Relaxed structures from a DFT study of the gas-phase abstraction Ir(MeCp)(chd) + CH3 → Ir(cyclo[CH2CHCHCHCHCH])(MeCp) + CH4; chd: 1,3-cyclohexadiene

They can include metastable forms and fragments. Learned potentials proposed many of the starting structures.

A free molecule (12 C, 14 H and 1 Ir atoms, doublet), relaxed in ωB97X-D3(BJ):
27
pbc="F F F"
Ir 0.45 0.145 0.238
C -0.695 0.881 -2.776
H -0.406 0.989 -3.835
H -1.151 1.827 -2.45
H -1.456 0.091 -2.706
C 0.501 0.545 -1.933
C 1.391 1.488 -1.314
H 1.283 2.571 -1.348
C 2.43 0.764 -0.656
H 3.256 1.194 -0.092
C 2.182 -0.633 -0.852
H 2.802 -1.449 -0.483
C 1.006 -0.774 -1.672
H 0.587 -1.705 -2.049
C -0.728 1.107 1.701
H -0.725 2.192 1.824
C -1.675 0.421 0.841
H -2.289 1.059 0.197
C -2.153 -0.899 1.121
H -3.038 -1.287 0.609
C -1.228 -1.793 1.886
H -1.14 -2.772 1.384
H -1.594 -2.005 2.912
C 0.142 -1.121 1.922
H 0.971 -1.767 2.233
C 0.244 0.264 2.33
H 1.034 0.668 2.968

The reactants' complex (13 C, 18 H and 1 Ir atoms, doublet), relaxed in ωB97X-D3(BJ):
32
pbc="F F F"
Ir 0.181 0.77 0.086
C -1.159 0.877 -2.924
H -0.926 0.939 -4
H -1.702 -0.062 -2.744
H -1.828 1.713 -2.671
C 0.098 0.93 -2.106
C 0.913 -0.197 -1.732
H 0.73 -1.236 -1.999
C 2.039 0.311 -0.994
H 2.84 -0.292 -0.569
C 1.946 1.736 -0.951
H 2.654 2.409 -0.47
C 0.75 2.117 -1.632
H 0.383 3.133 -1.768
C -1.228 1.566 1.435
H -1.552 2.608 1.385
C -0.046 1.169 2.143
H 0.586 1.889 2.669
C 0.272 -0.231 1.958
H 1.262 -0.536 2.317
C -0.824 -1.273 2.15
H -1.058 -1.37 3.226
H -0.448 -2.256 1.825
C -2.066 -0.869 1.343
H -2.967 -0.825 1.982
H -2.276 -1.609 0.555
C -1.827 0.483 0.683
H -2.601 0.784 -0.034
C 1.966 -3.164 0.204
H 1.356 -2.263 0.291
H 2.823 -3.312 0.865
H 1.709 -3.937 -0.523
